Relaxed structures: R-3 CaSnO3(0001) on I4/mmm K2HgO2(001)

3 cells of CaSnO3(0001) on 5 of K2HgO2(001), with [1-210] along [1-10]; the film is strained by −0.9% and −4.7% in the plane and +2.6% along its normal. The learned potential PET-MAD placed the film on the substrate, for up to three pairs of terminations. DFT then relaxed up to 6 Å on each side of the interface, with the rest of the substrate held and the rest of the film rigid, and the same atoms of each slab alone.

The interface (24 Ca, 15 Hg, 30 K, 102 O and 24 Sn atoms), relaxed in r2SCAN+rVV10:
195
Lattice="3.856 3.856 0 -11.5679 7.7119 0 0 0 53.76" pbc="T T F"
K -1.921 1.931 6.905
K -5.777 5.787 6.905
K -1.921 5.787 6.905
K -9.633 9.643 6.905
K -5.777 9.643 6.905
O -3.848 3.859 7.327
O 0.008 3.859 7.327
O -11.56 7.715 7.327
O -7.704 7.715 7.327
O -3.848 7.715 7.327
Hg 0.004 0.003 9.301
Hg -3.852 3.859 9.301
Hg 0.004 3.859 9.301
Hg -7.708 7.715 9.301
Hg -3.852 7.715 9.301
O -3.861 3.855 11.272
O -0.005 3.855 11.272
O 3.851 3.855 11.272
O -7.717 7.711 11.272
O -3.861 7.711 11.272
K -1.928 1.928 11.657
K 1.928 1.928 11.657
K -5.784 5.784 11.657
K -1.928 5.784 11.657
K -5.784 9.64 11.657
K 0 0 13.896
K -3.856 3.856 13.896
K 0 3.856 13.896
K -7.712 7.712 13.896
K -3.856 7.712 13.896
O -1.928 1.928 14.288
O 1.928 1.928 14.288
O -5.784 5.784 14.288
O -1.928 5.784 14.288
O -5.784 9.64 14.288
Hg -1.928 1.928 16.274
Hg 1.928 1.928 16.274
Hg -5.784 5.784 16.274
Hg -1.928 5.784 16.274
Hg -5.784 9.64 16.274
O -1.928 1.928 18.26
O 1.928 1.928 18.26
O -5.784 5.784 18.26
O -1.928 5.784 18.26
O -5.784 9.64 18.26
K 0 0 18.651
K -3.856 3.856 18.651
K 0 3.856 18.651
K -7.712 7.712 18.651
K -3.856 7.712 18.651
K -1.928 1.928 20.89
K 1.928 1.928 20.89
K -5.784 5.784 20.89
K -1.928 5.784 20.89
K -5.784 9.64 20.89
O -3.858 3.847 21.267
O -0.02 3.851 21.28
O -7.719 7.692 21.308
O -3.863 7.711 21.265
O -7.723 11.552 21.364
Hg -0.182 3.746 23.246
Hg -3.511 4.05 23.188
Hg -3.665 8.061 23.186
Hg 3.624 3.629 23.303
Hg -7.859 7.536 23.276
O -3.187 4.284 25.111
O -3.433 8.38 25.109
O -0.278 3.622 25.198
O -8.022 7.438 25.227
O 3.402 3.442 25.259
K -2.272 1.546 25.619
K 1.436 1.512 25.716
K -6.248 9.283 25.75
K -4.651 6.228 25.813
K -1.481 6.948 25.861
Ca -1.75 4.219 27.017
Ca -7.329 5.951 27.002
Ca 3.139 3.246 27.519
O -1.525 2.317 28.038
O 1.034 3.564 28.05
O -3.782 4.891 28.021
O -0.628 5.916 28.019
O -5.701 7.182 28.014
O -2.771 7.832 28.033
O 0.764 0.808 28.111
O -9.178 6.149 28.087
O -7.928 8.896 28.086
Sn -4.052 6.616 29.092
Sn 0.92 5.253 29.162
Sn -9.269 7.836 29.198
Sn -4.975 3.668 29.261
Sn 0.076 2.271 29.378
Sn -6.302 8.693 29.351
O -1.291 1.135 30.42
O -3.42 2.945 30.41
O -5.092 5.354 30.408
O -2.478 6.459 30.41
O -4.697 8.09 30.424
O -6.501 10.433 30.449
O -0.123 4 30.453
O -7.666 7.614 30.467
O -9.861 9.373 30.47
Ca -2.082 4.462 31.425
Ca -7.106 5.652 31.413
Ca -8.452 10.809 31.484
Ca 0.952 5.31 32.288
Ca -4.19 6.612 32.278
Ca -9.321 7.859 32.304
O 0.257 0.514 33.277
O -1.526 2.931 33.282
O 1.492 3.363 33.281
O -3.649 4.649 33.281
O -1.028 5.656 33.277
O -8.79 5.934 33.281
O -6.17 6.941 33.277
O -2.811 8.072 33.282
O -7.952 9.357 33.282
Sn 0.102 2.268 34.293
Sn -5.04 3.553 34.293
Sn -6.325 8.694 34.293
Sn 3.073 3.146 34.641
Sn -2.068 4.432 34.641
Sn -7.21 5.717 34.641
O -0.938 1.043 35.659
O 1.682 2.049 35.653
O -3.459 3.334 35.653
O -0.441 3.768 35.655
O -5.582 5.054 35.655
O -2.223 6.184 35.659
O -7.365 7.469 35.659
O -4.745 8.475 35.653
O -6.868 10.195 35.655
Ca 0.945 5.253 36.658
Ca -4.196 6.538 36.658
Ca -9.337 7.824 36.658
Ca 0.088 2.303 37.494
Ca -5.053 3.588 37.494
Ca -6.338 8.73 37.494
O -1.885 2.656 38.495
O 1.473 3.788 38.499
O -3.668 5.073 38.499
O -0.65 5.506 38.498
O -8.809 6.358 38.499
O -5.791 6.791 38.498
O -3.171 7.798 38.495
O -10.932 8.076 38.498
O -8.312 9.083 38.495
Sn 3.101 3.125 39.511
Sn -2.041 4.41 39.511
Sn -7.182 5.695 39.511
Sn 0.931 5.288 39.859
Sn -4.211 6.574 39.859
Sn -9.352 7.859 39.859
O -3.08 3.185 40.876
O -0.46 4.191 40.87
O 2.558 4.625 40.872
O -5.602 5.476 40.87
O -2.583 5.911 40.872
O -7.725 7.196 40.872
O -4.366 8.326 40.876
O -9.507 9.611 40.876
O -6.887 10.617 40.87
Ca 0.089 2.254 41.876
Ca -5.053 3.539 41.876
Ca -6.338 8.681 41.876
Ca 3.067 3.155 42.707
Ca -2.074 4.44 42.707
Ca -7.215 5.725 42.707
O 0.607 0.759 43.707
O -1.562 2.489 43.711
O 1.093 3.533 43.71
O -4.049 4.818 43.71
O -0.678 5.9 43.707
O -5.819 7.185 43.707
O -2.847 7.63 43.711
O -7.989 8.916 43.711
O -5.334 9.96 43.71
Sn 0.922 5.256 44.814
Sn -4.219 6.541 44.814
Sn -9.36 7.827 44.814
Sn 0.038 2.278 45.01
Sn -5.103 3.563 45.01
Sn -6.388 8.704 45.01
O -1.306 1.187 46.077
O 1.641 1.654 46.069
O -3.501 2.939 46.069
O -0.147 3.986 46.083
O -5.289 5.271 46.083
O -2.591 6.329 46.077
O -7.732 7.614 46.077
O -4.786 8.08 46.069
O -6.574 10.412 46.083
Ca 3.022 3.098 46.85
Ca -2.119 4.384 46.85
Ca -7.26 5.669 46.85

The strained slab of R-3 CaSnO3(0001) alone (24 Ca, 72 O and 24 Sn atoms), relaxed in r2SCAN+rVV10:
120
Lattice="3.856 3.856 0 -11.5679 7.7119 0 0 0 33.6" pbc="T T F"
Ca 3.151 3.176 7.065
Ca -1.988 4.456 7.067
Ca -7.126 5.743 7.064
O 0.695 0.766 7.797
O -1.514 2.496 7.79
O 1.168 3.574 7.785
O -3.972 4.861 7.785
O -0.593 5.909 7.795
O -9.106 6.146 7.788
O -5.733 7.195 7.797
O -2.799 7.641 7.792
O -7.939 8.932 7.795
Sn 0.996 5.277 8.867
Sn -4.145 6.562 8.868
Sn -9.283 7.849 8.868
Sn 0.113 2.296 9.055
Sn -5.027 3.583 9.055
Sn -6.31 8.727 9.056
O -1.255 1.199 10.155
O -3.425 2.945 10.161
O -0.067 4.02 10.155
O -5.207 5.306 10.156
O -2.538 6.342 10.155
O -7.678 7.632 10.158
O -4.709 8.086 10.162
O -9.852 9.373 10.162
O -6.489 10.449 10.158
Ca 3.112 3.113 11.176
Ca -2.031 4.399 11.177
Ca -7.172 5.686 11.176
Ca 0.951 5.303 12.007
Ca -4.191 6.589 12.007
Ca -9.332 7.874 12.008
O 0.253 0.511 13.002
O -1.529 2.927 13.007
O 1.489 3.36 13.006
O -3.652 4.645 13.006
O -1.032 5.652 13.002
O -8.794 5.93 13.006
O -6.173 6.937 13.002
O -2.815 8.069 13.007
O -7.956 9.354 13.007
Sn 0.098 2.264 14.018
Sn -5.043 3.55 14.018
Sn -6.328 8.691 14.018
Sn 3.069 3.143 14.367
Sn -2.072 4.428 14.367
Sn -7.213 5.713 14.367
O -0.942 1.039 15.384
O 1.678 2.045 15.378
O -3.463 3.33 15.378
O -0.445 3.765 15.38
O -5.586 5.05 15.38
O -2.227 6.18 15.384
O -7.368 7.466 15.384
O -4.748 8.472 15.378
O -6.871 10.191 15.38
Ca 0.942 5.249 16.383
Ca -4.199 6.535 16.383
Ca -9.341 7.82 16.383
Ca 0.085 2.299 17.219
Ca -5.057 3.585 17.219
Ca -6.342 8.726 17.219
O -1.889 2.653 18.22
O 1.47 3.784 18.224
O -3.672 5.069 18.224
O -0.653 5.502 18.223
O -8.813 6.355 18.224
O -5.795 6.787 18.223
O -3.174 7.794 18.22
O -10.936 8.073 18.223
O -8.315 9.08 18.22
Sn 3.097 3.121 19.236
Sn -2.044 4.406 19.236
Sn -7.185 5.692 19.236
Sn 0.927 5.285 19.584
Sn -4.214 6.57 19.584
Sn -9.356 7.856 19.584
O -3.084 3.181 20.601
O -0.464 4.187 20.596
O 2.554 4.622 20.598
O -5.605 5.473 20.596
O -2.587 5.907 20.598
O -7.728 7.192 20.598
O -4.369 8.322 20.601
O -9.51 9.608 20.601
O -6.891 10.614 20.596
Ca 0.085 2.25 21.601
Ca -5.056 3.536 21.601
Ca -6.342 8.677 21.601
Ca 3.064 3.151 22.432
Ca -2.078 4.436 22.432
Ca -7.219 5.722 22.432
O 0.604 0.755 23.432
O -1.566 2.486 23.436
O 1.089 3.529 23.435
O -4.052 4.815 23.435
O -0.682 5.896 23.432
O -5.823 7.182 23.432
O -2.851 7.627 23.436
O -7.992 8.912 23.436
O -5.338 9.956 23.435
Sn 0.919 5.252 24.539
Sn -4.223 6.538 24.539
Sn -9.364 7.823 24.539
Sn 0.035 2.274 24.735
Sn -5.107 3.56 24.735
Sn -6.392 8.701 24.735
O -1.309 1.184 25.802
O 1.637 1.65 25.794
O -3.504 2.935 25.794
O -0.151 3.982 25.808
O -5.292 5.267 25.808
O -2.595 6.325 25.802
O -7.736 7.61 25.802
O -4.79 8.077 25.794
O -6.578 10.409 25.808
Ca 3.019 3.095 26.575
Ca -2.123 4.38 26.575
Ca -7.264 5.665 26.575
